Relaxed structures: I41/amd TaBO4(110) on C2/m Al2O3(100)

2 cells of TaBO4(110) on 3 of Al2O3(100), with [001] along [001]; the film is strained by +2.2% and −0.7% in the plane and −0.5% along its normal. The learned potential PET-MAD placed the film on the substrate, for up to three pairs of terminations. DFT then relaxed up to 6 Å on each side of the interface, with the rest of the substrate held and the rest of the film rigid, and the same atoms of each slab alone.

The interface (48 Al, 16 B, 136 O and 16 Ta atoms), relaxed in r2SCAN+rVV10:
216
Lattice="0 5.6097 0 -8.7086 0 0 0 0 53.76" pbc="T T F"
O -7.257 1.139 7.083
O -4.354 1.139 7.083
O -1.451 1.139 7.083
O -7.258 4.311 7.107
O -4.355 4.311 7.107
O -1.452 4.311 7.107
Al -5.805 5.534 7.341
Al -2.902 5.534 7.341
Al 0 5.534 7.341
Al -7.256 2.719 7.921
Al -4.354 2.719 7.921
Al -1.451 2.719 7.921
O -5.805 2.703 8.936
O -2.902 2.703 8.936
O 0.001 2.703 8.936
O -5.805 5.559 9.16
O -2.902 5.559 9.16
O 0.001 5.559 9.16
Al -7.256 5.522 10.127
Al -4.354 5.522 10.127
Al -1.451 5.522 10.127
Al -5.805 2.798 10.818
Al -2.902 2.798 10.818
Al 0.001 2.798 10.818
O -7.256 3.965 10.91
O -4.354 3.965 10.91
O -1.451 3.965 10.91
O -7.256 1.454 11.016
O -4.353 1.454 11.016
O -1.451 1.454 11.016
O -5.806 2.636 12.764
O -2.903 2.636 12.764
O 0 2.636 12.764
O -5.806 0.106 12.892
O -2.903 0.106 12.892
O 0 0.106 12.892
Al -7.257 1.284 12.934
Al -4.354 1.284 12.934
Al -1.451 1.284 12.934
Al -5.806 4.162 13.702
Al -2.903 4.162 13.702
Al 0 4.162 13.702
O -7.257 4.113 14.684
O -4.354 4.113 14.684
O -1.451 4.113 14.684
O -7.257 1.406 14.792
O -4.354 1.406 14.792
O -1.451 1.406 14.792
Al -5.806 1.357 15.774
Al -2.903 1.357 15.774
Al 0 1.357 15.774
Al -7.257 4.235 16.542
Al -4.354 4.235 16.542
Al -1.451 4.235 16.542
O -5.806 5.413 16.584
O -2.903 5.413 16.584
O 0 5.413 16.584
O -5.806 2.883 16.712
O -2.903 2.883 16.712
O 0 2.883 16.712
O -7.257 4.061 18.465
O -4.354 4.061 18.465
O -1.451 4.061 18.465
O -7.257 1.531 18.594
O -4.354 1.531 18.594
O -1.451 1.531 18.594
Al -5.806 2.709 18.635
Al -2.903 2.709 18.635
Al 0 2.709 18.635
Al -7.257 5.587 19.404
Al -4.354 5.587 19.404
Al -1.451 5.587 19.404
O -5.806 5.538 20.385
O -2.903 5.538 20.385
O 0 5.538 20.385
O -5.806 2.831 20.494
O -2.903 2.831 20.494
O 0 2.831 20.494
Al -7.257 2.782 21.476
Al -4.354 2.782 21.476
Al -1.451 2.782 21.476
Al -5.806 0.05 22.244
Al -2.903 0.05 22.244
Al 0 0.05 22.244
O -7.257 1.228 22.286
O -4.354 1.228 22.286
O -1.451 1.228 22.286
O -7.257 4.308 22.414
O -4.354 4.308 22.414
O -1.451 4.308 22.414
O -5.798 5.473 24.163
O -2.909 5.49 24.176
O -0.003 5.491 24.165
O -5.806 2.962 24.275
O -2.894 2.983 24.306
O -0.005 2.981 24.269
Al -7.256 4.137 24.364
Al -4.365 4.135 24.351
Al -1.439 4.155 24.352
Al -5.779 1.399 25.056
Al -2.902 1.419 25.085
Al -0.028 1.431 25.056
O -7.259 1.374 25.963
O -1.46 1.349 26.057
O -4.346 1.412 26.057
O -4.398 4.227 26.231
O -1.403 4.256 26.232
O -7.257 4.232 26.263
Al -2.901 4.218 27.145
Al -8.695 4.201 27.292
Al -5.818 4.242 27.289
Al -7.255 1.413 27.749
O -5.848 0.295 27.818
O -8.669 2.528 27.788
Al -4.301 1.317 27.925
Al -1.502 1.495 27.921
O -2.823 0.122 28.037
O -2.979 2.687 28.005
O -8.675 0.137 28.325
O -5.839 2.693 28.305
O -4.397 1.15 29.788
O -1.409 1.682 29.784
O -0.039 3.832 29.822
O -5.765 4.6 29.833
B -5.082 0.063 30.517
B -0.721 2.764 30.511
Ta -5.131 2.904 30.571
Ta -0.671 5.532 30.561
O -5.937 1.013 31.31
O -8.573 1.813 31.305
O -1.592 3.771 31.298
O -4.209 4.67 31.302
O -2.102 0.409 31.933
O -3.7 2.421 31.935
O -6.475 3.239 31.956
O -8.038 5.197 31.951
Ta -7.257 1.413 32.743
B -2.9 1.414 32.695
B -7.257 4.219 32.741
Ta -2.899 4.22 32.737
O -3.69 0.446 33.496
O -2.11 2.383 33.493
O -8.039 3.246 33.508
O -6.475 5.192 33.508
O -8.649 0.984 34.13
O -5.861 1.843 34.129
O -4.301 3.795 34.132
O -1.499 4.644 34.13
Ta -5.079 0.011 34.912
B -0.724 0.012 34.91
B -5.079 2.817 34.91
Ta -0.725 2.816 34.912
O -1.488 0.997 35.702
O -4.32 1.833 35.707
O -5.843 3.801 35.702
O -8.675 4.638 35.707
O -6.498 0.432 36.297
O -8.019 2.399 36.301
O -2.144 3.237 36.297
O -3.665 5.204 36.301
B -7.257 1.415 37.094
Ta -2.901 1.416 37.092
Ta -7.256 4.221 37.092
B -2.903 4.22 37.094
O -8.028 0.432 37.884
O -6.482 2.398 37.882
O -3.674 3.237 37.884
O -2.128 5.203 37.882
O -4.305 0.995 38.485
O -1.495 1.834 38.483
O -8.659 3.8 38.485
O -5.849 4.638 38.483
B -5.079 0.012 39.274
Ta -0.725 0.011 39.276
Ta -5.079 2.816 39.276
B -0.724 2.817 39.274
O -5.843 0.997 40.066
O -8.675 1.833 40.071
O -1.488 3.801 40.066
O -4.32 4.638 40.071
O -2.144 0.432 40.66
O -3.665 2.399 40.665
O -6.498 3.237 40.66
O -8.019 5.204 40.665
Ta -7.256 1.416 41.456
B -2.903 1.415 41.458
B -7.257 4.22 41.458
Ta -2.901 4.221 41.456
O -3.678 0.439 42.241
O -2.124 2.391 42.241
O -8.032 3.244 42.241
O -6.478 5.196 42.241
O -8.657 0.985 42.844
O -5.853 1.846 42.843
O -4.302 3.79 42.844
O -1.498 4.651 42.843
Ta -5.079 0.012 43.642
B -0.724 0.014 43.612
B -5.079 2.819 43.612
Ta -0.725 2.817 43.642
O -1.529 0.985 44.4
O -4.276 1.845 44.402
O -5.883 3.79 44.4
O -8.63 4.65 44.402
O -6.365 0.502 45.08
O -8.148 2.33 45.081
O -2.011 3.307 45.08
O -3.794 5.135 45.081
Ta -2.901 1.416 45.738
Ta -7.255 4.221 45.738
B -7.257 1.417 45.982
B -2.903 4.221 45.982
O -7.788 0.225 46.709
O -6.725 2.607 46.71
O -3.433 3.03 46.709
O -2.37 5.411 46.71

The strained slab of I41/amd TaBO4(110) alone (16 B, 64 O and 16 Ta atoms), relaxed in r2SCAN+rVV10:
96
Lattice="0 5.6097 0 -8.7086 0 0 0 0 30.72" pbc="T T F"
O -0.789 1.183 6.686
O -4.478 1.157 7.04
O -0.047 3.607 7.028
O -5.561 4.378 6.966
B -0.267 2.286 7.39
B -5.076 5.578 7.731
Ta -5.062 2.77 7.971
Ta -0.688 5.272 7.969
O -6.057 0.926 8.526
O -1.872 3.886 8.491
O -8.601 1.767 8.643
O -4.327 4.742 8.724
O -2.091 0.493 9.243
O -3.726 2.404 9.322
O -6.474 3.177 9.29
O -8.054 5.066 9.303
Ta -7.26 1.375 10.058
B -2.853 1.447 10.061
B -7.224 4.151 10.106
Ta -2.93 4.303 10.054
O -2.083 2.432 10.811
O -6.461 5.174 10.825
O -3.638 0.477 10.88
O -7.994 3.204 10.886
O -8.649 0.972 11.449
O -5.851 1.823 11.442
O -1.485 4.654 11.442
O -4.308 3.8 11.466
Ta -5.08 0.012 12.242
B -0.725 0.014 12.24
B -5.079 2.819 12.24
Ta -0.726 2.817 12.242
O -1.489 0.998 13.032
O -4.321 1.835 13.037
O -5.843 3.803 13.032
O -8.675 4.64 13.037
O -6.499 0.434 13.627
O -8.02 2.401 13.631
O -2.145 3.238 13.627
O -3.665 5.206 13.631
B -7.258 1.417 14.424
Ta -2.902 1.418 14.422
Ta -7.256 4.223 14.422
B -2.904 4.222 14.424
O -8.029 0.433 15.214
O -6.483 2.399 15.212
O -3.675 3.238 15.214
O -2.129 5.204 15.212
O -4.306 0.997 15.815
O -1.495 1.835 15.813
O -8.66 3.801 15.815
O -5.85 4.64 15.813
B -5.079 0.014 16.604
Ta -0.726 0.012 16.606
Ta -5.08 2.817 16.606
B -0.725 2.819 16.604
O -5.843 0.998 17.396
O -8.675 1.835 17.401
O -1.489 3.803 17.396
O -4.321 4.64 17.401
O -2.145 0.434 17.991
O -3.665 2.401 17.995
O -6.499 3.238 17.991
O -8.02 5.206 17.995
Ta -7.256 1.418 18.786
B -2.904 1.417 18.788
B -7.258 4.222 18.788
Ta -2.902 4.223 18.786
O -3.679 0.441 19.571
O -2.124 2.393 19.571
O -8.033 3.246 19.571
O -6.479 5.197 19.571
O -8.658 0.987 20.174
O -5.854 1.847 20.173
O -4.303 3.792 20.174
O -1.499 4.652 20.173
B -0.725 0.015 20.942
B -5.079 2.82 20.942
Ta -5.08 0.014 20.972
Ta -0.726 2.819 20.972
O -1.529 0.987 21.73
O -4.277 1.846 21.732
O -5.884 3.792 21.73
O -8.631 4.651 21.732
O -6.366 0.503 22.41
O -8.149 2.332 22.41
O -2.012 3.308 22.41
O -3.795 5.136 22.41
Ta -2.902 1.417 23.068
Ta -7.256 4.222 23.068
B -7.258 1.418 23.312
B -2.904 4.223 23.312
O -7.788 0.227 24.039
O -6.726 2.608 24.04
O -3.434 3.031 24.039
O -2.371 5.413 24.04
